Relaxed crystal structures

K2CeF6 (P-3m1), relaxed in r2SCAN:
{"group": "P-3m1", "cell": {"a": 6.262, "c": 4.462}, "sites": [["K", "2d", "1/3", "2/3", 0.2906], ["Ce", "1a", 0, 0, 0], ["F", "6i", 0.172, 0.828, 0.7556]]}

K2HfI6 (P-3m1), relaxed in r2SCAN:
{"group": "P-3m1", "cell": {"a": 8.129, "c": 7.03}, "sites": [["K", "2d", "1/3", "2/3", 0.1666], ["Hf", "1a", 0, 0, 0], ["I", "6i", 0.1648, 0.8352, 0.7652]]}
